Relaxed crystal structures

KMn3O6 (Cmcm), relaxed in r2SCAN+U:
{"group": "Cmcm", "cell": {"a": 8.553, "b": 5.135, "c": 12.902}, "sites": [["K", "4c", 0, 0.6881, 0.25], ["Mn", "4a", 0, 0, 0], ["Mn", "8e", 0.3348, 0, 0], ["O", "8f", 0, 0.37, 0.0809], ["O", "16h", 0.1681, 0.8266, 0.0738]]}

KMn2CrO6 (Cmcm), relaxed in r2SCAN+U:
{"group": "Cmcm", "cell": {"a": 8.664, "b": 5.007, "c": 12.808}, "sites": [["K", "4c", 0, 0.6728, 0.25], ["Cr", "4a", 0, 0, 0], ["Mn", "8e", 0.3328, 0, 0], ["O", "8f", 0, 0.3441, 0.0765], ["O", "16h", 0.1708, 0.8278, 0.0766]]}
